Relaxed structures: Pd4Ag

One point defect at a time was put into Pd4Ag: Pd vacancy (next to 12 Pd); Pd vacancy (next to 3 Ag and 9 Pd); Ag vacancy. The perfect cell has 35 atoms. Its lattice was held, and the atoms relaxed.

A neutral Pd vacancy (next to 12 Pd) in Pd4Ag (R-3m), 35-atom cell, relaxed in r2SCAN:
{"group": "R3", "cell": {"a": 7.35, "c": 34.385}, "sites": [["Ag", "3a", 0, 0, 0.0006], ["Ag", "9b", 0.046, 0.2375, 0.6662], ["Ag", "9b", 0.143, 0.7149, 0.9997], ["Pd", "3a", 0, 0, 0.4009], ["Pd", "3a", 0, 0, 0.5972], ["Pd", "3a", 0, 0, 0.8011], ["Pd", "9b", 0.0475, 0.2383, 0.0689], ["Pd", "9b", 0.0477, 0.2431, 0.8664], ["Pd", "9b", 0.0481, 0.234, 0.2639], ["Pd", "9b", 0.0513, 0.2383, 0.4672], ["Pd", "9b", 0.1379, 0.7157, 0.1992], ["Pd", "9b", 0.1418, 0.7126, 0.4013], ["Pd", "9b", 0.1435, 0.7146, 0.5986], ["Pd", "9b", 0.1473, 0.7149, 0.8021]]}

A neutral Pd vacancy (next to 12 Pd) in Pd4Ag (R-3m), 35-atom cell, relaxed in PBEsol:
{"group": "R3", "cell": {"a": 7.283, "c": 34.086}, "sites": [["Ag", "3a", 0, 0, 0.0005], ["Ag", "9b", 0.0461, 0.2376, 0.6663], ["Ag", "9b", 0.143, 0.7148, 0.9997], ["Pd", "3a", 0, 0, 0.4011], ["Pd", "3a", 0, 0, 0.5974], ["Pd", "3a", 0, 0, 0.8011], ["Pd", "9b", 0.0476, 0.2382, 0.0688], ["Pd", "9b", 0.0478, 0.2341, 0.2639], ["Pd", "9b", 0.0484, 0.243, 0.8663], ["Pd", "9b", 0.0503, 0.2383, 0.4673], ["Pd", "9b", 0.1387, 0.7159, 0.1993], ["Pd", "9b", 0.142, 0.713, 0.4014], ["Pd", "9b", 0.1432, 0.7145, 0.5985], ["Pd", "9b", 0.1468, 0.7146, 0.802]]}

A neutral Pd vacancy (next to 3 Ag and 9 Pd) in Pd4Ag (R-3m), 35-atom cell, relaxed in r2SCAN:
{"group": "R3", "cell": {"a": 7.35, "c": 34.385}, "sites": [["Ag", "3a", 0, 0, 0.4289], ["Ag", "9b", 0.0476, 0.2382, 0.0955], ["Ag", "9b", 0.1446, 0.7141, 0.4298], ["Pd", "3a", 0, 0, 0.027], ["Pd", "3a", 0, 0, 0.2288], ["Pd", "3a", 0, 0, 0.6282], ["Pd", "9b", 0.0471, 0.2381, 0.2947], ["Pd", "9b", 0.0477, 0.2342, 0.8943], ["Pd", "9b", 0.048, 0.2382, 0.6943], ["Pd", "9b", 0.0501, 0.2422, 0.4969], ["Pd", "9b", 0.1402, 0.7148, 0.83], ["Pd", "9b", 0.1424, 0.7139, 0.0273], ["Pd", "9b", 0.1433, 0.7147, 0.6275], ["Pd", "9b", 0.1441, 0.716, 0.2288]]}

A neutral Pd vacancy (next to 3 Ag and 9 Pd) in Pd4Ag (R-3m), 35-atom cell, relaxed in PBEsol:
{"group": "R3", "cell": {"a": 7.283, "c": 34.086}, "sites": [["Ag", "3a", 0, 0, 0.8575], ["Ag", "9b", 0.0477, 0.2382, 0.5241], ["Ag", "9b", 0.1446, 0.714, 0.8583], ["Pd", "3a", 0, 0, 0.0567], ["Pd", "3a", 0, 0, 0.4556], ["Pd", "3a", 0, 0, 0.6573], ["Pd", "9b", 0.0471, 0.2381, 0.7232], ["Pd", "9b", 0.0476, 0.2343, 0.3229], ["Pd", "9b", 0.048, 0.2382, 0.1229], ["Pd", "9b", 0.05, 0.242, 0.9254], ["Pd", "9b", 0.1404, 0.715, 0.2586], ["Pd", "9b", 0.1424, 0.7139, 0.4559], ["Pd", "9b", 0.1433, 0.7146, 0.0561], ["Pd", "9b", 0.1438, 0.7157, 0.6573]]}

A neutral Ag vacancy in Pd4Ag (R-3m), 35-atom cell, relaxed in r2SCAN:
{"group": "R-3", "cell": {"a": 7.35, "c": 34.385}, "sites": [["Ag", "18f", 0.0531, 0.2454, 0.6667], ["Pd", "6c", 0, 0, 0.1997], ["Pd", "6c", 0, 0, 0.4008], ["Pd", "18f", 0.0469, 0.2351, 0.0674], ["Pd", "18f", 0.0471, 0.2379, 0.467], ["Pd", "18f", 0.0476, 0.2381, 0.8664], ["Pd", "18f", 0.0482, 0.2386, 0.2657]]}

A neutral Ag vacancy in Pd4Ag (R-3m), 35-atom cell, relaxed in PBEsol:
{"group": "R-3", "cell": {"a": 7.283, "c": 34.086}, "sites": [["Ag", "18f", 0.0528, 0.2451, 0.6667], ["Pd", "6c", 0, 0, 0.1997], ["Pd", "6c", 0, 0, 0.4008], ["Pd", "18f", 0.047, 0.2352, 0.0674], ["Pd", "18f", 0.0471, 0.2379, 0.467], ["Pd", "18f", 0.0476, 0.2381, 0.8664], ["Pd", "18f", 0.0481, 0.2386, 0.2656]]}
